Relaxed structures: P2/c Lu2WO6(001) on R3c BiAlO3(11-20)

1 cell of Lu2WO6(001) on 1 of BiAlO3(11-20), with [010] along [1-10-1]; the film is strained by +3.6% and +1.7% in the plane and −1.8% along its normal. The learned potential PET-MAD placed the film on the substrate, for up to three pairs of terminations. DFT then relaxed up to 6 Å on each side of the interface, with the rest of the substrate held and the rest of the film rigid, and the same atoms of each slab alone.

The interface (14 Al, 14 Bi, 16 Lu, 90 O and 8 W atoms), relaxed in r2SCAN+rVV10:
142
Lattice="5.3878 0 0 0.0728 7.5934 0 0 0 53.76" pbc="T T F"
O 2.088 2.393 6.914
O 1.519 5.845 7.095
Bi 0.89 3.89 7.704
O 3.318 0.109 7.77
Bi 0.171 0.002 8.153
Al 3.016 1.836 8.3
Al 2.897 6.042 8.35
O 2.832 4.226 8.616
O 4.528 1.928 9.294
O 4.516 6.167 9.417
O 1.698 6.447 9.623
O 1.822 1.906 9.668
O 0.555 4.067 10.612
Al 0.255 2.152 10.784
Bi 2.764 3.925 10.916
Al 0.34 5.932 10.868
Bi 2.682 0.223 11.053
O 0.401 0.295 11.219
O 1.914 5.855 12.107
O 4.4 2.397 12.16
O 1.726 2.326 12.259
O 4.619 5.865 12.386
O 3.153 0.262 13.361
Bi 0.063 0.044 13.575
Al 3.023 2.116 13.575
Bi 0.099 3.841 13.575
Al 3.06 5.913 13.575
O 3.189 4.058 13.789
O 4.582 2.068 14.764
O 1.712 6.168 14.848
O 4.406 6.168 14.977
O 1.888 2.068 15.062
O 0.495 4.058 16.037
Bi 2.757 0.044 16.25
Al 0.329 2.116 16.25
Bi 2.793 3.841 16.25
Al 0.366 5.913 16.25
O 0.459 0.262 16.465
O 1.925 5.865 17.439
O 4.37 2.372 17.524
O 1.676 2.372 17.653
O 4.619 5.865 17.738
O 3.153 0.262 18.712
Bi 0.063 0.044 18.926
Al 3.023 2.116 18.926
Bi 0.099 3.841 18.926
Al 3.06 5.913 18.926
O 3.189 4.058 19.14
O 4.555 2.041 20.173
O 1.738 6.19 20.213
O 4.425 6.183 20.312
O 1.877 1.995 20.384
O 0.514 4.043 21.281
Bi 2.655 0.182 21.422
Bi 2.767 3.929 21.564
Al 0.306 5.937 21.668
Al 0.272 2.151 21.751
O 0.492 0.264 21.876
O 1.841 5.63 22.805
O 1.726 2.456 22.998
O 4.522 5.641 23.046
O 4.406 2.532 23.075
Al 3.057 1.929 24.019
O 3.134 0.221 24.147
Al 3 6.101 24.062
Bi 0.139 4.395 24.587
O 1.379 6.152 25.346
O 3.747 5.214 25.394
Bi 0.313 0.436 25.464
O 2.978 2.407 25.711
O 0.771 3.437 26.943
O 4.59 7.398 26.98
Lu 2.83 6.21 27.139
O 1.643 0.656 27.208
W 2.345 2.569 27.466
O 3.266 4.134 27.716
O 1.23 5.805 28.632
O 3.712 1.867 28.661
Lu 0.004 0.29 28.935
Lu 5.158 4.135 28.908
O 1.205 2.412 29.146
O 3.845 6.219 29.192
O 1.857 7.572 30.338
W 2.353 5.799 30.351
O 3.517 4.106 30.473
Lu 2.745 2.023 30.702
O 0.869 4.713 30.815
O 4.522 0.707 30.985
O 2.914 6.008 32.107
O 1.207 1.924 32.255
Lu 4.689 4.681 32.369
O 3.949 2.576 32.629
W 5.088 0.913 32.748
O 0.276 6.75 32.769
O 0.822 4.25 33.873
O 3.585 0.523 33.97
Lu 2.304 2.604 34.18
Lu 2.041 6.414 34.178
O 3.628 4.715 34.386
O 0.794 0.967 34.479
W 5.117 4.325 35.605
O 0.279 6.066 35.592
O 3.953 2.657 35.732
Lu 4.641 0.546 35.983
O 1.219 3.292 36.096
O 2.927 6.82 36.249
O 4.552 4.551 37.372
O 0.794 0.482 37.524
Lu 2.763 3.23 37.637
O 3.451 1.113 37.896
O 1.817 5.304 38.032
W 2.362 7.049 38.017
O 1.227 2.807 39.141
O 3.851 6.653 39.239
Lu 5.103 1.169 39.445
Lu 0.049 4.952 39.442
O 3.821 3.251 39.65
O 1.268 7.119 39.749
W 2.321 2.868 40.874
O 1.814 4.62 40.853
O 3.464 1.2 40.999
Lu 2.794 6.689 41.251
O 0.816 1.853 41.365
O 4.563 5.355 41.517
O 2.885 3.105 42.62
Lu 4.611 1.77 42.902
O 1.269 6.634 42.858
O 4.027 7.237 43.203
O 0.215 3.792 43.335
W 5.17 5.586 43.276
O 0.746 1.357 44.5
O 3.64 5.186 44.473
Lu 2.073 3.557 44.797
O 3.534 1.706 44.895
Lu 2.405 7.219 44.884
O 0.762 5.585 45.033
W 5.105 1.186 46.075
O 4.069 7.271 46.45
Lu 4.483 5.017 46.492
O 1.129 0.309 46.733
O 2.65 4.224 46.651
O 5.21 2.822 46.792

The strained slab of P2/c Lu2WO6(001) alone (16 Lu, 48 O and 8 W atoms), relaxed in r2SCAN+rVV10:
72
Lattice="5.3878 0 0 0.0728 7.5934 0 0 0 33.6" pbc="T T F"
O 0.897 3.434 6.944
O 2.161 0.906 6.966
O 4.798 7.161 7.003
Lu 3.008 6.331 7.163
O 3.427 4.096 7.256
W 2.311 2.576 7.616
O 1.337 5.78 8.598
Lu 5.347 0.193 8.839
O 3.909 2.051 8.763
Lu 5.094 4.133 8.772
O 1.317 2.466 9.195
O 3.877 6.162 9.158
W 2.337 5.77 10.343
O 1.917 7.578 10.267
O 3.476 4.117 10.434
Lu 2.834 1.984 10.741
O 0.824 4.747 10.774
O 4.545 0.649 10.993
O 2.937 5.996 12.098
O 1.23 1.912 12.246
Lu 4.711 4.668 12.36
O 3.971 2.564 12.62
W 5.111 0.901 12.739
O 0.299 6.738 12.76
O 0.845 4.238 13.864
O 3.608 0.511 13.961
Lu 2.327 2.592 14.171
Lu 2.064 6.402 14.169
O 3.65 4.703 14.377
O 0.817 0.955 14.47
W 5.14 4.313 15.596
O 0.301 6.054 15.583
O 3.976 2.644 15.723
Lu 4.664 0.534 15.974
O 1.242 3.28 16.087
O 2.949 6.807 16.24
O 4.574 4.539 17.363
O 0.817 0.469 17.515
Lu 2.785 3.218 17.628
O 3.474 1.101 17.887
O 1.84 5.292 18.022
W 2.385 7.037 18.008
O 1.25 2.795 19.132
O 3.874 6.641 19.23
Lu 5.126 1.157 19.436
Lu 0.072 4.94 19.433
O 3.843 3.239 19.641
O 1.291 7.107 19.74
O 1.836 4.608 20.844
W 2.343 2.855 20.865
O 3.486 1.188 20.99
Lu 2.817 6.676 21.242
O 0.838 1.84 21.356
O 4.585 5.343 21.508
O 2.907 3.093 22.611
O 1.292 6.622 22.849
Lu 4.634 1.758 22.893
O 4.05 7.224 23.194
O 0.237 3.78 23.326
W 5.192 5.573 23.267
O 0.768 1.345 24.491
O 3.662 5.174 24.464
Lu 2.096 3.545 24.788
O 3.556 1.694 24.886
Lu 2.427 7.207 24.875
O 0.784 5.573 25.024
W 5.127 1.173 26.065
O 4.091 7.259 26.441
Lu 4.506 5.005 26.483
O 2.672 4.211 26.642
O 1.152 0.297 26.724
O 5.232 2.81 26.783

The interface (14 Al, 14 Bi, 16 Lu, 90 O and 8 W atoms), relaxed in r2SCAN+rVV10:
142
Lattice="5.3878 0 0 0.0728 7.5934 0 0 0 53.76" pbc="T T F"
O 4.513 5.861 6.999
O 1.227 2.212 7.154
Bi 5.332 0.047 7.9
O 3.182 0.384 7.871
Bi 0.197 3.829 8.118
Al 2.711 2.104 8.193
O 3.005 3.985 8.214
Al 3.206 5.832 8.239
O 4.566 2.132 9.233
O 1.723 6.189 9.279
O 4.385 6.183 9.597
O 1.884 2.035 9.78
O 0.515 4.073 10.546
Bi 2.764 0.033 10.793
Al 0.294 2.102 10.784
Al 0.363 5.932 10.795
Bi 2.787 3.825 10.864
O 0.445 0.254 11.042
O 1.926 5.852 11.973
O 4.35 2.374 12.062
O 1.647 2.416 12.26
O 4.619 5.865 12.299
O 3.153 0.262 13.274
Bi 0.063 0.044 13.488
Al 3.023 2.116 13.488
Bi 0.099 3.841 13.488
Al 3.06 5.913 13.488
O 3.189 4.058 13.702
O 4.582 2.068 14.676
O 1.712 6.168 14.761
O 4.406 6.168 14.89
O 1.888 2.068 14.975
O 0.495 4.058 15.949
Bi 2.757 0.044 16.163
Al 0.329 2.116 16.163
Bi 2.793 3.841 16.163
Al 0.366 5.913 16.163
O 0.459 0.262 16.377
O 4.37 2.372 17.436
O 1.925 5.865 17.352
O 1.676 2.372 17.566
O 4.619 5.865 17.65
O 3.153 0.262 18.625
Bi 0.063 0.044 18.839
Al 3.023 2.116 18.839
Bi 0.099 3.841 18.839
Al 3.06 5.913 18.839
O 3.189 4.058 19.053
O 4.554 2.041 20.087
O 1.739 6.19 20.126
O 4.425 6.183 20.224
O 1.879 1.996 20.299
O 0.514 4.042 21.194
Bi 2.657 0.182 21.336
Bi 2.767 3.93 21.477
Al 0.307 5.937 21.58
Al 0.274 2.149 21.663
O 0.494 0.263 21.789
O 1.841 5.629 22.718
O 1.728 2.457 22.911
O 4.408 2.533 22.987
O 4.521 5.64 22.957
Al 3.059 1.928 23.931
Al 2.999 6.099 23.975
O 3.132 0.22 24.055
Bi 0.14 4.394 24.496
O 3.748 5.211 25.305
O 1.382 6.151 25.258
Bi 0.317 0.435 25.379
O 2.984 2.402 25.625
O 0.777 3.432 26.856
O 4.593 7.393 26.893
O 1.647 0.652 27.122
Lu 2.834 6.205 27.052
W 2.35 2.565 27.379
O 3.272 4.13 27.628
O 1.234 5.8 28.545
O 3.718 1.864 28.575
Lu 0.008 0.284 28.849
Lu 5.162 4.128 28.822
O 1.211 2.407 29.059
O 3.849 6.214 29.106
W 2.357 5.794 30.264
O 1.861 7.567 30.251
O 3.522 4.101 30.386
Lu 2.75 2.018 30.616
O 0.873 4.708 30.729
O 4.526 0.702 30.899
O 2.919 6.002 32.02
O 1.212 1.919 32.169
Lu 4.693 4.675 32.283
O 3.953 2.571 32.543
W 5.093 0.907 32.662
O 0.281 6.745 32.683
O 0.827 4.244 33.786
O 3.59 0.518 33.883
Lu 2.309 2.599 34.094
Lu 2.046 6.409 34.092
O 3.632 4.71 34.3
O 0.798 0.961 34.392
W 5.122 4.319 35.519
O 0.283 6.061 35.505
O 3.958 2.651 35.646
Lu 4.646 0.54 35.897
O 1.224 3.286 36.01
O 2.931 6.814 36.162
O 4.556 4.545 37.286
O 0.799 0.476 37.437
Lu 2.767 3.224 37.55
O 3.456 1.107 37.809
O 1.822 5.299 37.945
W 2.367 7.043 37.93
O 1.232 2.802 39.054
O 3.856 6.647 39.152
Lu 5.108 1.163 39.359
Lu 0.054 4.947 39.355
O 3.825 3.245 39.564
O 1.273 7.113 39.662
W 2.325 2.862 40.787
O 1.818 4.615 40.766
O 3.468 1.194 40.913
Lu 2.799 6.683 41.165
O 0.82 1.847 41.278
O 4.567 5.35 41.431
O 2.889 3.1 42.533
Lu 4.616 1.764 42.815
O 1.274 6.628 42.771
O 4.032 7.231 43.117
O 0.219 3.787 43.249
W 5.174 5.58 43.19
O 0.75 1.351 44.414
O 3.644 5.181 44.386
Lu 2.078 3.551 44.71
O 3.538 1.701 44.808
Lu 2.409 7.214 44.798
O 0.766 5.58 44.947
W 5.109 1.18 45.988
Lu 4.488 5.011 46.406
O 4.073 7.266 46.363
O 1.134 0.304 46.646
O 2.654 4.218 46.565
O 5.214 2.816 46.706

The interface (14 Al, 14 Bi, 16 Lu, 90 O and 8 W atoms), relaxed in r2SCAN+rVV10:
142
Lattice="5.3878 0 0 0.0728 7.5934 0 0 0 56" pbc="T T F"
O 2.088 2.393 7.493
O 1.519 5.845 7.673
O 3.318 0.109 8.348
Bi 0.89 3.89 8.282
Bi 0.171 0.002 8.731
Al 3.016 1.836 8.878
Al 2.897 6.042 8.928
O 2.832 4.226 9.194
O 4.528 1.928 9.872
O 4.516 6.167 9.996
O 1.822 1.906 10.246
O 1.698 6.447 10.201
O 0.555 4.067 11.19
Al 0.255 2.152 11.362
Al 0.34 5.932 11.446
Bi 2.764 3.925 11.495
Bi 2.682 0.223 11.631
O 0.401 0.295 11.797
O 4.4 2.397 12.738
O 1.914 5.855 12.685
O 1.726 2.326 12.838
O 4.619 5.865 12.964
O 3.153 0.262 13.939
Bi 0.063 0.044 14.153
Al 3.023 2.116 14.153
Bi 0.099 3.841 14.153
Al 3.06 5.913 14.153
O 3.189 4.058 14.367
O 4.582 2.068 15.342
O 1.712 6.168 15.426
O 1.888 2.068 15.64
O 4.406 6.168 15.556
O 0.495 4.058 16.615
Bi 2.757 0.044 16.829
Al 0.329 2.116 16.829
Bi 2.793 3.841 16.829
Al 0.366 5.913 16.829
O 0.459 0.262 17.043
O 1.925 5.865 18.017
O 4.37 2.372 18.102
O 1.676 2.372 18.231
O 4.619 5.865 18.316
O 3.153 0.262 19.29
Bi 0.063 0.044 19.504
Al 3.023 2.116 19.504
Bi 0.099 3.841 19.504
Al 3.06 5.913 19.504
O 3.189 4.058 19.718
O 4.566 2.046 20.711
O 1.738 6.19 20.785
O 4.413 6.183 20.946
O 1.858 1.997 20.964
O 0.504 4.074 21.869
Bi 2.666 0.132 22.053
Bi 2.779 3.998 22.125
Al 0.301 2.131 22.218
Al 0.283 5.92 22.332
O 0.477 0.254 22.482
O 1.888 5.725 23.4
O 4.424 2.48 23.544
O 1.742 2.553 23.516
O 4.487 5.496 23.774
O 3.187 0.239 24.648
Al 2.955 1.975 24.697
Al 3.044 6.094 24.777
Bi 0.163 3.815 24.998
Bi 0.25 0.153 25.696
O 1.542 1.874 26.003
O 3.876 2.861 25.969
O 1.675 5.95 26.039
O 4.034 5.662 26.394
O 4.743 0.584 27.563
Lu 2.976 1.934 27.662
W 2.784 5.77 27.779
O 1.97 4.137 27.884
O 2.201 7.494 27.953
O 4.173 5.534 29.044
O 1.492 1.987 29.307
Lu 0.287 0.164 29.414
O 4.099 2.388 29.587
Lu 0.512 3.979 29.601
O 1.527 5.914 29.691
O 3.961 0.236 30.901
W 2.751 1.925 30.881
O 2.237 3.695 30.964
Lu 3.149 5.769 31.169
O 1.354 0.738 31.391
O 4.934 4.416 31.518
O 3.323 2.121 32.627
O 1.689 5.631 32.776
Lu 5.098 0.794 32.89
O 4.431 6.283 33.15
O 0.685 2.864 33.29
W 0.183 4.62 33.269
O 1.231 0.363 34.393
O 4.067 4.23 34.491
Lu 2.45 2.528 34.699
Lu 2.787 6.311 34.701
O 4.037 0.829 34.907
O 1.276 4.673 34.999
W 0.139 0.438 36.126
O 0.688 2.18 36.113
O 4.435 6.364 36.253
Lu 5.124 4.253 36.504
O 1.702 6.999 36.617
O 3.336 2.933 36.77
O 4.961 0.664 37.893
O 1.277 4.189 38.045
Lu 3.245 6.937 38.158
O 3.933 4.82 38.417
W 2.771 3.162 38.538
O 2.227 1.418 38.552
O 1.709 6.514 39.661
O 4.26 2.767 39.759
Lu 0.459 1.066 39.962
Lu 0.197 4.876 39.966
O 4.303 6.958 40.171
O 1.678 3.232 40.27
O 2.223 0.734 41.374
W 2.803 6.574 41.395
O 3.946 4.907 41.52
Lu 3.204 2.802 41.772
O 1.298 5.559 41.886
O 4.972 1.469 42.038
O 3.407 6.8 43.144
O 1.603 2.791 43.308
Lu 5.194 5.436 43.502
O 4.372 3.335 43.725
O 0.775 7.518 43.74
W 0.198 1.687 43.763
O 1.404 5.132 44.955
O 4.374 1.264 45.206
Lu 2.426 7.063 45.178
Lu 2.798 3.505 45.367
O 1.583 1.648 45.457
O 4.143 5.629 45.569
O 4.343 3.422 46.823
Lu 0.196 1.723 46.942
W 0.1 5.148 46.932
O 0.927 6.936 46.853
O 1.364 3.79 47.233
O 4.808 5.533 48.447

The strained slab of P2/c Lu2WO6(001) alone (16 Lu, 48 O and 8 W atoms), relaxed in r2SCAN+rVV10:
72
Lattice="5.3878 0 0 0.0728 7.5934 0 0 0 35.84" pbc="T T F"
O 3.53 5.686 6.845
O 1.617 7.411 8.095
Lu 2.711 1.844 8.346
W 2.887 6.042 8.383
O 3.947 0.173 8.502
O 2.072 4.252 8.461
O 4.259 5.553 9.722
O 1.318 1.956 9.812
Lu 0.131 0.075 9.92
O 3.91 2.322 10.055
Lu 0.592 4.128 10.114
O 1.605 6.048 10.327
O 3.924 0.256 11.547
W 2.706 1.905 11.497
O 2.22 3.681 11.526
Lu 3.199 5.743 11.77
O 1.286 0.8 11.946
O 4.965 4.384 12.104
O 3.326 2.117 13.216
O 1.692 5.626 13.364
Lu 5.1 0.789 13.479
O 4.434 6.278 13.739
O 0.688 2.859 13.879
W 0.185 4.615 13.858
O 1.234 0.359 14.982
O 4.07 4.226 15.079
Lu 2.453 2.523 15.288
Lu 2.789 6.306 15.29
O 4.04 0.824 15.496
O 1.279 4.669 15.588
W 0.142 0.434 16.715
O 0.691 2.175 16.701
O 4.438 6.359 16.842
Lu 5.126 4.248 17.093
O 1.704 6.994 17.206
O 3.339 2.928 17.358
O 4.964 0.659 18.482
O 1.279 4.184 18.633
Lu 3.248 6.932 18.747
O 3.936 4.815 19.005
O 2.229 1.413 19.141
W 2.774 3.158 19.126
O 4.263 2.762 20.348
O 1.712 6.509 20.25
Lu 0.461 1.061 20.551
Lu 0.2 4.871 20.555
O 4.305 6.953 20.76
O 1.68 3.228 20.858
O 2.225 0.729 21.962
W 2.805 6.57 21.983
O 3.948 4.902 22.109
Lu 3.206 2.797 22.361
O 1.3 5.555 22.474
O 4.975 1.464 22.627
O 3.409 6.796 23.733
O 1.605 2.787 23.896
Lu 5.196 5.431 24.091
O 4.374 3.331 24.314
O 0.778 7.513 24.329
W 0.2 1.683 24.352
O 1.406 5.127 25.544
O 4.376 1.259 25.795
Lu 2.428 7.058 25.766
O 1.586 1.643 26.045
Lu 2.801 3.5 25.956
O 4.145 5.625 26.157
O 4.346 3.417 27.412
O 0.929 6.931 27.442
Lu 0.199 1.718 27.531
W 0.102 5.143 27.521
O 1.367 3.785 27.822
O 4.811 5.529 29.035
